Relaxed structures: R-3m Al4C3(0001) on R-3m RbDyO2(0001)

2 cells of Al4C3(0001) on 2 of RbDyO2(0001), with [1-210] along [11-20]; the film is strained by +4.1% and +4.1% in the plane and −1.0% along its normal. The learned potential PET-MAD placed the film on the substrate, for up to three pairs of terminations. DFT then relaxed up to 6 Å on each side of the interface, with the rest of the substrate held and the rest of the film rigid, and the same atoms of each slab alone.

The interface (24 Al, 18 C, 6 Dy, 12 O and 6 Rb atoms), relaxed in r2SCAN+rVV10:
66
Lattice="-1.7332 3.002 0 -5.1997 -3.002 0 0 0 60.48" pbc="T T F"
Rb -3.597 -0.077 7.873
O -1.802 -1.038 9.708
O -5.159 -0.974 9.819
Dy -1.727 1.007 10.803
Dy -3.483 -2.008 10.95
O -0.04 -0.021 12.019
O -3.446 0.015 12.071
Rb -5.2 -1.001 14.117
Rb -1.733 -1.001 14.117
O -3.466 -2.001 16.211
O -1.733 1.001 16.211
Dy -3.466 0 17.355
Dy 0 0 17.355
O -5.2 -1.001 18.5
O -1.733 -1.001 18.5
Rb -3.466 -2.001 20.593
Rb -1.733 1.001 20.593
O -3.5 -0.02 22.642
O -6.902 0.017 22.7
Dy -3.463 2.003 23.754
Dy -5.22 -1.013 23.903
O -1.791 0.967 24.88
O -5.139 1.035 24.988
Rb -3.367 0.057 26.803
Al -5.075 1.017 30.046
Al -1.589 1.028 30
C -5.064 -0.978 30.185
C -3.334 2.022 30.155
Al -5.071 -0.982 32.124
Al -3.33 2.024 32.104
C -5.063 1.024 33.082
C -1.6 1.022 33.084
Al -6.798 0.022 34.067
Al -3.326 0.025 34.066
C -6.796 0.023 35.976
C -3.329 0.023 35.976
Al -5.063 1.023 36.295
Al -1.597 1.023 36.295
Al -6.797 0.021 38.096
Al -3.331 0.022 38.096
C -5.063 1.022 38.413
C -1.597 1.022 38.413
Al -5.065 1.025 40.325
Al -1.598 1.025 40.325
C -6.797 0.022 41.303
C -3.33 0.022 41.303
Al -5.062 -0.98 42.283
Al -3.328 2.022 42.283
C -5.063 -0.978 44.194
C -3.329 2.025 44.194
Al -6.796 0.023 44.513
Al -3.33 0.023 44.513
Al -5.064 -0.979 46.314
Al -3.331 2.023 46.314
C -6.797 0.021 46.631
C -3.33 0.021 46.631
Al -6.795 0.021 48.543
Al -3.329 0.021 48.543
C -5.062 -0.98 49.516
C -3.329 2.022 49.516
Al -5.058 1.02 50.5
Al -1.592 1.02 50.5
C -5.062 1.022 52.441
C -1.595 1.022 52.441
Al -5.062 -0.979 52.622
Al -3.329 2.023 52.622

The strained slab of R-3m Al4C3(0001) alone (24 Al and 18 C atoms), relaxed in r2SCAN+rVV10:
42
Lattice="-1.7332 3.002 0 -5.1997 -3.002 0 0 0 35.84" pbc="T T F"
Al -5.069 1.019 6.597
Al -1.603 1.019 6.597
C -5.069 -0.982 6.773
C -3.336 2.02 6.773
Al -5.069 -0.982 8.711
Al -3.335 2.02 8.711
C -5.069 1.02 9.704
C -1.602 1.02 9.704
Al -6.801 0.019 10.68
Al -3.335 0.019 10.68
C -6.801 0.02 12.591
C -3.335 0.02 12.591
Al -5.068 1.021 12.91
Al -1.602 1.02 12.91
Al -6.803 0.019 14.711
Al -3.336 0.019 14.711
C -5.069 1.019 15.027
C -1.602 1.019 15.027
Al -5.07 1.022 16.94
Al -1.603 1.022 16.94
C -6.802 0.02 17.917
C -3.335 0.02 17.917
Al -5.067 -0.983 18.897
Al -3.334 2.019 18.897
C -5.068 -0.98 20.809
C -3.335 2.022 20.809
Al -6.801 0.02 21.128
Al -3.335 0.02 21.128
Al -5.069 -0.982 22.929
Al -3.336 2.02 22.929
C -6.802 0.018 23.246
C -3.335 0.018 23.246
Al -6.801 0.018 25.157
Al -3.334 0.018 25.157
C -5.068 -0.983 26.131
C -3.334 2.019 26.131
Al -5.064 1.017 27.114
Al -1.597 1.017 27.114
C -5.067 1.02 29.056
C -1.601 1.02 29.056
Al -5.067 -0.982 29.237
Al -3.334 2.02 29.237
